Relaxed structures from a DFT study of an O vacancy holding one H in amorphous In-Ga-Zn oxide (In:Ga:Zn = 4:1:1)

They can include metastable forms and reference structures, such as a clean host or a free molecule. Learned potentials proposed many of the starting structures, and made any amorphous part.

A periodic cell (Ga12HIn48O101Zn12, charge +1), relaxed in HSE06:
174
Lattice="13.239 0 0 0 13.239 0 0 0 13.239" pbc="T T T"
O 6.894 5.519 0.2
O 8.426 7.99 0.293
O 10.663 11.056 0.294
O 10.975 5.131 0.457
Ga 11.994 6.584 0.497
O 1.73 2.042 0.738
O 5.711 8.2 0.682
O 3.304 10.049 0.721
O 3.732 13.153 0.695
In 0.717 3.901 0.844
O 6.649 12.046 0.766
O 11.662 8.313 0.859
O 0.432 5.995 1.037
In 3.661 7.949 1.047
Zn 8.661 2.009 1.083
In 5.194 4.565 1.073
O 9.009 0.054 1.164
In 4.715 11.387 1.178
In 13.019 0.951 1.425
In 0.038 9.551 1.47
O 6.93 2.699 1.781
O 3.599 5.872 1.779
In 7.269 7.12 1.824
O 4.341 2.845 2.078
O 8.88 5.42 2.086
In 2.862 1.012 2.233
O 12.549 2.878 2.193
In 10.651 11.727 2.231
Ga 7.7 12.435 2.22
O 1.445 8.308 2.294
O 1.171 13.033 2.439
In 10.801 4.36 2.485
O 11.578 0.193 2.729
O 9.479 2.714 2.807
O 6.123 5.53 2.855
O 12.329 10.668 2.916
O 8.831 11.159 2.934
Ga 5.801 1.812 2.957
O 1.239 4.491 3.119
O 11.733 6.13 3.057
O 4.057 8.28 3.094
Zn 3.041 3.764 3.191
In 0.693 6.505 3.189
O 5.027 11.052 3.161
In 7.726 4.146 3.289
O 7.306 8.514 3.409
O 6.925 0.123 3.618
O 4.452 0.608 3.588
In 4.327 6.281 3.842
In 10.805 1.613 4.074
O 2.245 2.092 4.069
In 2.367 8.917 4.184
In 0.213 12.455 4.156
In 0.205 3.073 4.269
In 5.507 9.233 4.257
O 6.642 2.579 4.51
Ga 11.22 7.166 4.467
In 8.482 9.816 4.505
Ga 5.572 12.211 4.469
O 11.295 3.675 4.595
O 12.966 7.826 4.564
O 10.371 8.832 4.645
O 3.964 4.408 4.741
O 2.291 6.843 4.79
O 1.171 10.485 4.753
O 12.755 1.195 4.896
In 12.377 9.765 4.969
Ga 3.311 0.83 5.129
O 8.255 5.139 5.055
O 9.682 0.361 5.242
O 6.66 10.8 5.227
O 5.357 7.323 5.359
In 7.868 1.205 5.594
Zn 5.371 3.453 5.647
O 3.765 9.7 5.584
O 12.072 11.703 5.596
O 1.811 13.035 5.58
O 4.403 12.626 5.876
Zn 2.566 11.189 6.136
Zn 2.79 3.559 6.199
In 9.907 4.592 6.199
O 10.714 6.583 6.157
In 6.963 6.273 6.277
O 4.079 2.028 6.381
O 0.873 3.12 6.391
O 9.126 10.619 6.434
Ga 2.116 6.495 6.631
O 7.906 8.096 6.63
In 10.438 12.254 6.73
In 0.555 0.981 6.793
O 8.818 2.71 6.808
O 0.394 5.889 6.982
Zn 4.528 8.424 6.984
In 9.858 8.642 6.984
O 12.025 8.954 7.028
O 6.992 13.188 6.973
O 6.074 4.404 7.105
Zn 7.196 11.093 7.156
O 3.027 5.065 7.308
Zn 12.235 7.051 7.405
O 11.392 3.858 7.548
In 5.065 0.553 7.595
Ga 13.195 4.219 7.616
O 2.678 7.935 7.615
O 12.024 0.707 7.762
O 1.468 11.195 7.856
O 8.706 5.323 7.997
O 5.689 6.926 7.999
In 10.43 2.107 8.131
O 5.746 9.726 8.065
O 1.972 0.977 8.328
O 9.662 0.134 8.392
In 7.511 3.592 8.444
In 13.024 10.179 8.387
In 4.632 5.215 8.579
O 11.124 11.057 8.559
In 7.086 8.232 8.74
O 6.282 1.751 8.904
O 9.14 8.561 9.044
O 4.379 12.493 9.047
O 7.572 11.379 9.179
O 0.513 3.908 9.32
O 11.555 6.899 9.252
In 2.333 12.399 9.269
In 7.831 0.303 9.361
Zn 1.929 2.545 9.471
O 8.936 2.494 9.64
In 9.76 5.945 9.645
In 11.629 12.913 9.587
In 2.569 8.074 9.681
O 0.504 8.736 9.788
In 5.272 10.753 9.791
O 3.554 3.516 9.9
O 6.17 4.424 9.927
In 9.427 10.444 9.929
O 3.461 6.278 10.072
O 3.251 9.954 10.195
Zn 5.274 2.629 10.435
O 11.398 1.645 10.557
O 10.826 4.42 10.61
Ga 12.245 7.984 10.577
O 6.388 7.941 10.758
In 12.828 4.641 11.025
O 10.241 12.097 11.019
O 1.38 1.517 11.063
Ga 10.009 2.843 11.13
Ga 3.209 4.824 11.192
O 11.155 9.321 11.221
O 8.52 5.904 11.259
O 7.609 0.21 11.424
In 6.378 5.92 11.433
O 2.198 12.237 11.41
H 1.273 12.461 11.594
O 4.774 1.252 11.657
Ga 12.894 1.593 11.675
O 5.524 10.948 11.827
O 12.682 6.682 11.851
O 8.475 10.241 11.924
In 12.127 11.399 11.976
O 1.593 4.812 12.062
In 2.433 10.127 12.127
Zn 5.879 12.967 12.122
O 4.657 4.814 12.289
O 2.588 7.99 12.35
In 2.897 1.021 12.376
In 6.752 9.157 12.434
O 12.688 3.19 12.537
In 8.821 12.252 12.566
O 9.188 3.02 12.744
Zn 1.361 6.662 12.661
O 12.667 0.149 12.814
O 0.462 10.343 12.87
In 10.008 9.106 13.024
In 8.95 5.118 13.153

A periodic cell (Ga12HIn48O101Zn12, charge +1), relaxed in r2SCAN:
174
Lattice="13.239 0 0 0 13.239 0 0 0 13.239" pbc="T T T"
O 6.908 5.502 0.232
O 10.639 10.983 0.301
O 8.861 7.508 0.45
O 11.056 5.094 0.483
O 1.706 1.953 0.667
O 5.784 8.132 0.658
O 3.39 10.013 0.694
O 3.896 13.144 0.692
In 0.741 3.923 0.819
O 6.857 11.632 0.859
In 3.666 7.913 1.023
O 11.754 8.345 0.961
Zn 8.65 1.978 1.075
In 5.232 4.502 1.094
O 0.441 6.036 1.107
Ga 11.873 6.565 1.084
O 8.995 0.023 1.183
In 4.809 11.35 1.202
In 13.066 0.926 1.48
In 0.142 9.567 1.501
O 6.911 2.652 1.787
O 3.598 5.837 1.797
In 7.33 7.046 1.848
O 4.334 2.793 2.1
In 2.916 0.995 2.201
O 12.6 2.863 2.203
O 8.92 5.269 2.152
In 10.718 11.703 2.207
O 1.582 8.311 2.279
Ga 7.782 12.332 2.292
O 1.243 12.978 2.446
In 10.786 4.187 2.472
O 11.652 0.144 2.814
O 9.457 2.554 2.871
O 6.146 5.47 2.888
Ga 5.821 1.736 2.974
O 11.685 6.087 2.98
O 12.409 10.677 2.956
O 4.164 8.24 3.072
O 8.959 11.152 3.062
Zn 3.055 3.733 3.204
O 1.264 4.458 3.173
In 0.867 6.49 3.216
O 4.94 11.002 3.215
In 7.731 4.051 3.332
O 7.366 8.491 3.383
O 6.925 0.062 3.611
O 4.458 0.56 3.616
In 4.376 6.245 3.859
O 2.247 2.052 4.061
In 10.816 1.532 4.163
In 2.489 8.955 4.153
In 0.238 12.431 4.186
In 0.228 3.019 4.323
In 5.579 9.191 4.288
Ga 11.238 7.118 4.437
O 12.991 7.761 4.484
Ga 5.56 12.17 4.479
O 6.63 2.5 4.551
O 11.314 3.634 4.599
O 10.426 8.791 4.639
In 8.535 9.757 4.554
O 3.964 4.37 4.769
O 2.37 6.866 4.816
O 1.232 10.458 4.766
O 12.769 1.147 4.988
In 12.431 9.718 4.955
Ga 3.309 0.813 5.137
O 8.258 5.077 5.076
O 6.706 10.792 5.221
O 9.681 0.254 5.29
O 5.396 7.291 5.385
In 7.882 1.141 5.645
O 3.828 9.681 5.623
O 1.836 13.012 5.626
Zn 5.367 3.404 5.669
O 12.165 11.64 5.712
O 4.421 12.601 5.908
O 10.747 6.521 6.123
Zn 2.787 3.556 6.216
In 9.918 4.534 6.206
Zn 2.623 11.171 6.15
In 6.998 6.218 6.316
O 4.04 2.002 6.422
O 0.909 3.026 6.476
O 9.155 10.558 6.495
O 7.939 8.081 6.595
Ga 2.13 6.494 6.653
O 8.832 2.66 6.839
In 10.473 12.197 6.785
In 0.579 0.867 6.912
O 0.403 5.819 6.871
Zn 4.526 8.367 7.003
In 9.907 8.572 7
O 12.072 8.89 6.984
O 6.043 4.365 7.125
O 7.034 13.122 7.069
Zn 7.226 11.037 7.165
O 3.005 5.047 7.346
Zn 12.279 6.99 7.369
In 5.081 0.539 7.613
O 11.399 3.813 7.562
Ga 13.197 4.188 7.621
O 2.678 7.914 7.674
O 12.008 0.64 7.835
O 1.483 11.222 7.815
O 8.674 5.329 7.961
O 5.697 6.896 8.015
O 5.779 9.684 7.979
In 10.431 2.081 8.223
In 13.047 10.17 8.308
O 9.647 0.085 8.447
In 7.491 3.58 8.464
O 1.885 0.864 8.584
In 4.614 5.206 8.618
O 11.124 10.973 8.604
In 7.098 8.202 8.735
O 6.251 1.745 8.933
O 9.164 8.405 9.077
O 4.51 12.461 9.083
O 11.574 6.905 9.182
O 7.58 11.246 9.241
O 0.501 3.943 9.344
In 7.801 0.244 9.387
Zn 1.952 2.641 9.376
In 2.481 12.14 9.358
In 9.721 6.045 9.614
O 8.848 2.466 9.671
In 5.358 10.672 9.743
In 11.516 12.852 9.665
In 2.552 8.07 9.782
O 0.512 8.802 9.772
O 3.508 3.562 9.928
O 6.148 4.414 9.956
In 9.452 10.311 10.006
O 3.503 6.285 10.139
O 3.27 10.005 10.12
H 1.104 0.837 10.334
Zn 5.229 2.664 10.439
Ga 12.268 7.984 10.534
O 11.235 1.667 10.556
O 10.752 4.454 10.578
O 6.305 8.005 10.749
O 1.121 1.525 11.03
In 12.761 4.711 11.042
O 10.1 12.04 11.074
Ga 9.877 2.925 11.151
O 8.454 5.91 11.209
O 11.136 9.287 11.211
Ga 3.179 4.849 11.269
O 7.468 0.129 11.45
O 2.206 12.248 11.408
In 6.344 5.941 11.469
O 4.569 1.282 11.554
O 12.736 6.7 11.747
Ga 12.611 1.614 11.774
O 5.434 11.002 11.814
Zn 5.643 12.997 11.855
O 8.45 10.046 12.016
In 12.134 11.435 12.024
In 2.448 10.263 12.126
O 1.583 4.838 12.158
O 4.658 4.791 12.323
O 2.532 8.046 12.274
In 2.758 0.789 12.361
In 6.581 9.267 12.417
O 12.657 3.234 12.543
In 8.658 12.131 12.632
Zn 1.223 6.769 12.677
O 9.162 3.091 12.806
O 12.421 0.198 12.915
O 0.471 10.388 12.908
In 10.067 8.992 13.057
In 9.023 5.289 13.166

A periodic cell (Ga12HIn48O101Zn12, charge +1), relaxed in HSE06:
174
Lattice="13.239 0 0 0 13.239 0 0 0 13.239" pbc="T T T"
O 10.694 11.066 0.138
O 6.953 5.5 0.234
O 11.077 5.111 0.501
O 8.957 7.512 0.468
O 1.735 1.972 0.69
O 5.832 8.142 0.662
O 3.513 10.044 0.726
O 3.919 13.157 0.695
In 0.746 3.95 0.847
O 11.781 8.368 0.911
O 6.782 11.702 0.857
Zn 8.645 1.985 1.062
In 5.252 4.544 1.1
O 0.428 6.061 1.115
Ga 11.856 6.593 1.117
In 3.725 7.93 1.056
O 9.02 0.009 1.161
In 4.786 11.416 1.431
In 13.138 0.952 1.549
In 0.155 9.555 1.525
O 6.92 2.674 1.779
O 3.634 5.863 1.827
In 7.374 7.086 1.824
O 4.346 2.841 2.088
In 10.731 11.752 2.076
In 2.967 1.057 2.211
O 12.616 2.872 2.224
O 8.95 5.28 2.162
O 1.579 8.332 2.334
Ga 7.771 12.352 2.269
In 10.796 4.198 2.481
O 1.305 13.029 2.525
O 11.685 0.132 2.802
O 9.479 2.563 2.854
O 6.175 5.522 2.862
O 12.377 10.689 2.913
Ga 5.843 1.751 2.975
O 11.678 6.106 2.983
O 8.989 11.16 2.97
O 4.163 8.274 3.103
Zn 3.067 3.769 3.215
O 1.255 4.475 3.168
In 0.871 6.504 3.22
In 7.726 4.093 3.311
O 7.376 8.502 3.377
O 5.088 11.098 3.385
O 6.953 0.11 3.562
O 4.462 0.637 3.646
In 4.405 6.262 3.86
In 10.838 1.538 4.114
O 2.242 2.104 4.096
In 2.477 8.934 4.213
In 0.231 12.445 4.213
In 0.229 3.031 4.338
In 5.59 9.193 4.315
Ga 11.234 7.12 4.442
O 6.649 2.572 4.51
O 12.983 7.766 4.492
In 8.581 9.786 4.469
O 11.317 3.647 4.587
O 10.422 8.783 4.602
Ga 5.737 12.221 4.747
O 3.988 4.393 4.772
O 2.363 6.843 4.822
O 1.214 10.461 4.77
In 12.403 9.73 4.915
O 12.736 1.171 5.002
Ga 3.268 0.787 5.138
O 8.249 5.067 5.086
O 9.717 0.288 5.265
O 6.774 10.663 5.286
O 5.416 7.272 5.392
In 7.939 1.222 5.534
O 3.82 9.641 5.643
Zn 5.356 3.371 5.673
O 12.145 11.632 5.704
O 1.746 13.065 5.665
O 4.24 12.519 5.904
O 10.732 6.513 6.111
Zn 2.781 3.517 6.182
In 9.911 4.531 6.201
Zn 2.63 11.197 6.155
In 6.975 6.164 6.336
O 4.035 1.966 6.427
O 6.716 13.077 6.38
O 0.885 3.02 6.495
O 9.19 10.528 6.458
Ga 2.131 6.439 6.651
O 7.93 7.978 6.688
O 8.816 2.671 6.812
In 10.458 12.197 6.769
In 0.504 0.886 6.949
O 0.392 5.812 6.905
Zn 4.529 8.326 7.003
In 9.864 8.553 7.005
O 12.014 8.9 6.955
O 6.039 4.304 7.152
Zn 7.274 10.94 7.177
O 3 4.99 7.346
Zn 12.266 7.005 7.338
O 11.384 3.763 7.544
In 5.105 0.485 7.553
Ga 13.172 4.179 7.632
O 2.671 7.874 7.642
O 1.443 11.217 7.846
O 11.971 0.591 7.94
O 8.685 5.242 7.992
O 5.679 6.819 8.034
O 5.766 9.6 8.031
In 10.388 2.035 8.16
O 9.487 0.125 8.262
In 13.001 10.173 8.25
In 7.489 3.499 8.463
In 4.596 5.156 8.638
O 11.124 11.019 8.611
O 1.747 0.873 8.669
In 7.07 8.122 8.771
O 6.348 1.584 8.886
O 4.396 12.436 8.965
O 11.485 6.932 9.129
O 9.101 8.512 9.061
O 7.449 11.367 9.137
O 0.499 3.949 9.345
Zn 1.97 2.686 9.378
In 2.412 12.157 9.378
In 9.757 5.916 9.61
In 7.941 0.209 9.663
O 8.898 2.433 9.692
In 2.509 8.082 9.706
O 0.462 8.788 9.689
In 5.32 10.736 9.675
In 11.418 12.82 9.765
O 3.535 3.564 9.956
O 6.155 4.316 9.962
In 9.419 10.316 10.007
O 3.407 6.283 10.104
O 3.24 9.972 10.136
H 1.116 0.962 10.248
Zn 5.234 2.55 10.398
Ga 12.226 7.977 10.477
O 10.839 4.399 10.566
O 11.244 1.594 10.664
O 6.364 7.898 10.787
O 9.642 12.242 10.783
O 1.125 1.531 11.055
In 12.826 4.702 11.067
Ga 9.931 2.909 11.168
O 8.512 5.829 11.207
O 11.079 9.255 11.155
Ga 3.202 4.875 11.289
O 2.179 12.21 11.43
O 4.499 1.2 11.502
In 6.411 5.86 11.466
O 7.368 0.226 11.653
O 12.807 6.706 11.65
O 5.434 10.965 11.726
Ga 12.649 1.621 11.834
O 8.421 10.065 12.034
In 12.412 11.51 12.009
Zn 5.582 12.96 12.066
O 1.615 4.841 12.196
In 2.569 10.242 12.166
O 4.682 4.856 12.333
In 2.717 0.767 12.369
O 2.587 8.049 12.41
In 6.528 9.267 12.374
O 12.689 3.253 12.572
In 8.623 12.133 12.634
Zn 1.232 6.788 12.685
O 9.204 3.1 12.809
O 12.547 0.218 12.993
In 10.093 9.032 13.015
O 0.587 10.38 12.968
In 9.057 5.287 13.186

A periodic cell (Ga12HIn48O101Zn12, charge +1), relaxed in r2SCAN:
174
Lattice="13.239 0 0 0 13.239 0 0 0 13.239" pbc="T T T"
O 6.811 5.589 0.174
O 8.433 7.807 0.242
O 10.959 5.214 0.425
O 10.311 10.984 0.425
Ga 12.023 6.641 0.566
O 3.857 13.112 0.641
O 1.663 1.937 0.683
O 5.691 8.312 0.732
O 3.22 10.081 0.692
In 0.722 3.877 0.824
O 11.67 8.375 0.94
O 6.888 11.636 0.857
Zn 8.614 2.043 1.029
In 5.183 4.508 1.046
O 0.467 6.002 1.041
In 3.612 7.987 1.017
In 4.82 11.286 1.075
H 12.736 11.545 1.054
O 8.922 0.127 1.153
In 13.025 0.862 1.42
In 0.11 9.668 1.434
O 6.877 2.736 1.743
O 3.588 5.886 1.711
In 7.215 7.106 1.842
O 4.3 2.799 2.063
O 8.855 5.429 2.071
In 2.901 0.955 2.16
O 12.532 2.826 2.172
O 1.456 8.343 2.273
In 10.748 11.581 2.339
Ga 7.789 12.384 2.283
In 10.792 4.349 2.426
O 1.211 12.974 2.458
O 11.597 0.129 2.77
O 9.452 2.708 2.783
Ga 5.801 1.795 2.938
O 6.095 5.499 2.854
O 11.742 6.129 3.015
O 1.23 4.46 3.102
O 4.068 8.278 3.07
O 12.38 10.566 3.123
O 4.984 11.037 3.133
Zn 3.016 3.717 3.179
In 0.725 6.501 3.176
O 8.933 11.241 3.168
In 7.726 4.132 3.276
O 7.324 8.52 3.393
O 6.929 0.115 3.614
O 4.462 0.585 3.581
In 4.306 6.265 3.809
In 10.793 1.599 4.042
O 2.223 2.051 4.023
In 2.398 8.941 4.173
In 5.519 9.235 4.245
In 0.229 12.423 4.2
In 0.203 3.016 4.27
Ga 5.55 12.2 4.43
O 6.648 2.565 4.493
Ga 11.254 7.134 4.459
O 11.292 3.67 4.564
O 13.004 7.762 4.614
In 8.486 9.768 4.578
O 3.94 4.387 4.716
O 10.394 8.794 4.686
O 2.319 6.847 4.764
O 1.223 10.464 4.868
O 12.725 1.151 4.969
O 8.278 5.171 5.012
Ga 3.302 0.834 5.095
In 12.432 9.708 5.066
O 6.676 10.818 5.23
O 9.704 0.353 5.277
O 5.35 7.307 5.336
In 7.855 1.164 5.591
Zn 5.37 3.455 5.603
O 3.81 9.691 5.607
O 1.831 13.025 5.58
O 12.208 11.665 5.808
O 4.405 12.616 5.875
Zn 2.788 3.555 6.194
In 9.914 4.591 6.158
In 6.966 6.267 6.248
O 10.755 6.569 6.175
Zn 2.653 11.214 6.166
O 4.087 2.038 6.333
O 0.896 3.066 6.406
O 9.191 10.582 6.519
Ga 2.117 6.51 6.607
O 7.894 8.137 6.553
In 10.47 12.232 6.725
O 8.812 2.712 6.779
In 0.598 0.91 6.864
O 0.4 5.864 6.907
In 9.881 8.539 6.947
Zn 4.534 8.394 6.979
O 7.004 13.164 7.048
O 6.076 4.398 7.062
O 12.038 8.921 7.092
Zn 7.221 11.056 7.165
O 3.017 5.073 7.282
O 11.409 3.889 7.513
Zn 12.28 7.013 7.464
In 5.011 0.573 7.598
Ga 13.223 4.207 7.593
O 2.676 7.925 7.64
O 12.092 0.762 7.938
O 1.53 11.318 7.881
O 8.697 5.36 7.951
O 5.7 6.925 7.978
O 5.802 9.718 8.015
In 10.433 2.169 8.104
O 9.631 0.144 8.347
O 2.153 0.953 8.306
In 13.165 10.166 8.301
In 7.513 3.603 8.428
In 4.632 5.191 8.541
In 7.122 8.214 8.717
O 11.345 11.13 8.758
O 6.249 1.775 8.891
O 9.214 8.383 9.029
O 4.557 12.455 9.101
O 7.759 11.26 9.164
In 7.738 0.238 9.267
O 0.512 3.928 9.312
O 11.692 6.832 9.319
Zn 1.931 2.541 9.422
In 2.484 12.394 9.373
O 8.92 2.481 9.617
In 9.748 6.073 9.606
In 11.285 13.051 9.65
In 2.616 8.018 9.749
O 3.534 3.545 9.798
O 0.555 8.757 9.76
In 5.293 10.611 9.8
O 6.165 4.411 9.896
In 9.565 10.314 9.978
O 3.601 6.257 10.124
O 3.293 9.935 10.113
Zn 5.218 2.662 10.424
O 11.336 1.712 10.571
O 10.772 4.479 10.562
Ga 12.324 8.034 10.617
O 6.313 8.001 10.719
O 1.306 1.558 10.977
In 12.784 4.755 10.976
Ga 9.931 2.939 11.125
Ga 3.196 4.769 11.175
O 8.439 5.936 11.18
O 11.072 9.233 11.216
O 10.432 12.028 11.217
O 7.545 0.096 11.354
In 6.295 5.924 11.383
O 2.127 12.184 11.381
O 4.586 1.224 11.495
Ga 12.873 1.72 11.65
O 8.475 10.141 11.847
O 5.505 10.973 11.847
Zn 5.693 12.971 11.772
O 12.718 6.743 11.903
O 1.591 4.833 12.046
In 2.39 10.201 12.043
O 4.668 4.622 12.239
O 2.623 7.999 12.228
In 2.733 0.769 12.299
In 6.757 9.137 12.441
O 12.638 3.302 12.51
In 12.073 11.442 12.464
O 0.352 10 12.575
O 12.558 0.261 12.733
O 9.117 3.13 12.737
Zn 1.397 6.689 12.673
In 8.639 12.138 12.651
In 9.983 9.004 13.042
In 8.915 5.285 13.125

A periodic cell (Ga12HIn48O101Zn12, charge +1), relaxed in HSE06:
174
Lattice="13.239 0 0 0 13.239 0 0 0 13.239" pbc="T T T"
O 6.871 5.557 0.186
O 8.421 7.951 0.259
O 10.965 5.203 0.447
O 10.527 11.029 0.411
Ga 12.028 6.63 0.52
O 1.643 2.001 0.719
O 5.72 8.284 0.684
O 3.211 10.065 0.665
O 3.649 13.11 0.712
In 0.711 3.899 0.833
O 6.566 12.058 0.753
O 11.67 8.35 0.927
In 3.669 7.986 0.998
O 8.947 0.089 1.113
Zn 8.629 2.036 1.05
In 5.186 4.557 1.06
O 0.455 6 1.051
H 13.151 11.485 1.058
In 4.651 11.363 1.183
In 0.066 9.658 1.444
In 13.028 0.932 1.487
O 3.602 5.903 1.737
O 6.891 2.719 1.765
In 7.237 7.129 1.803
O 4.307 2.857 2.079
O 8.867 5.427 2.076
In 2.855 1.067 2.196
O 12.521 2.878 2.204
Ga 7.67 12.449 2.168
O 1.393 8.364 2.314
In 10.65 11.661 2.358
In 10.791 4.363 2.453
O 1.183 13.085 2.554
O 11.541 0.179 2.741
O 9.455 2.722 2.787
O 6.109 5.531 2.838
O 8.775 11.18 2.946
Ga 5.782 1.819 2.95
O 11.733 6.122 3.047
O 1.216 4.494 3.138
O 4.041 8.302 3.065
O 12.265 10.616 3.112
Zn 3.016 3.782 3.202
In 0.689 6.522 3.187
O 4.998 11.036 3.164
In 7.716 4.151 3.271
O 7.286 8.502 3.396
O 6.918 0.118 3.608
O 4.438 0.612 3.556
In 4.311 6.292 3.803
In 10.785 1.623 4.056
O 2.24 2.118 4.093
In 2.368 8.934 4.181
In 0.211 12.424 4.228
In 0.186 3.056 4.284
In 5.496 9.226 4.255
Ga 5.579 12.198 4.447
O 6.644 2.568 4.5
Ga 11.224 7.145 4.457
In 8.464 9.794 4.483
O 11.267 3.671 4.586
O 12.964 7.783 4.621
O 10.34 8.789 4.649
O 3.976 4.423 4.729
O 2.303 6.851 4.764
O 1.177 10.467 4.839
O 12.719 1.175 4.951
O 8.232 5.155 5.036
In 12.375 9.726 5.027
Ga 3.309 0.831 5.1
O 9.684 0.334 5.229
O 6.672 10.793 5.224
O 5.331 7.314 5.341
In 7.858 1.174 5.576
Zn 5.373 3.452 5.63
O 3.778 9.696 5.601
O 1.825 13.04 5.603
O 12.166 11.676 5.791
O 4.419 12.629 5.848
Zn 2.787 3.541 6.169
In 9.881 4.605 6.172
O 10.713 6.578 6.162
Zn 2.603 11.204 6.165
In 6.923 6.257 6.261
O 4.095 2.021 6.355
O 0.873 3.102 6.4
O 9.174 10.566 6.42
Ga 2.128 6.479 6.601
O 7.848 8.098 6.597
In 10.421 12.208 6.695
In 0.579 0.967 6.835
O 8.807 2.706 6.765
O 0.404 5.882 6.941
In 9.824 8.532 6.913
Zn 4.53 8.4 6.982
O 7.018 13.157 7.01
O 6.079 4.384 7.1
O 11.98 8.931 7.052
Zn 7.245 11.022 7.161
O 3.026 5.042 7.288
Zn 12.25 7.025 7.435
O 11.399 3.909 7.502
In 5.05 0.543 7.574
Ga 13.209 4.226 7.605
O 2.681 7.908 7.607
O 12.11 0.84 7.948
O 1.493 11.27 7.893
O 8.708 5.315 7.989
O 5.672 6.912 7.995
In 10.431 2.187 8.063
O 5.814 9.728 8.065
O 9.658 0.164 8.298
O 2.047 0.975 8.329
In 13.117 10.137 8.272
In 7.512 3.584 8.457
In 4.628 5.168 8.57
In 7.105 8.193 8.733
O 11.328 11.135 8.705
O 6.278 1.715 8.902
O 9.195 8.391 8.996
O 4.437 12.424 8.991
O 7.894 11.283 9.108
In 7.783 0.208 9.258
O 0.507 3.926 9.316
O 11.671 6.805 9.294
In 2.393 12.426 9.343
Zn 1.913 2.55 9.463
O 8.964 2.474 9.598
In 9.768 6.026 9.621
In 11.31 13.058 9.585
In 2.569 7.983 9.685
O 0.519 8.7 9.689
In 5.183 10.646 9.785
O 3.559 3.479 9.886
O 6.159 4.372 9.921
In 9.602 10.275 9.966
O 3.492 6.213 10.074
O 3.263 9.853 10.133
Zn 5.229 2.539 10.447
O 11.363 1.642 10.64
O 10.809 4.436 10.561
Ga 12.311 7.991 10.595
O 6.401 7.922 10.739
O 1.339 1.535 11.037
In 12.806 4.721 10.989
Ga 9.973 2.897 11.116
Ga 3.212 4.764 11.201
O 8.5 5.88 11.217
O 11.007 9.121 11.173
O 10.642 11.989 11.195
O 7.72 0.108 11.343
O 2.099 12.139 11.349
In 6.366 5.886 11.403
O 4.722 1.091 11.602
Ga 12.901 1.694 11.705
O 5.598 10.904 11.763
O 12.729 6.707 11.882
O 8.542 10.241 11.893
In 2.362 10.14 12.029
O 1.601 4.811 12.063
Zn 5.954 12.912 12.092
In 2.792 0.714 12.274
O 4.677 4.734 12.273
O 2.65 7.963 12.291
In 6.79 9.156 12.397
O 12.649 3.29 12.523
O 0.327 9.879 12.478
In 12.277 11.478 12.477
In 8.943 12.225 12.547
O 9.151 3.075 12.727
Zn 1.406 6.665 12.682
O 12.593 0.27 12.831
In 10.024 9.06 13.043
In 8.943 5.189 13.14
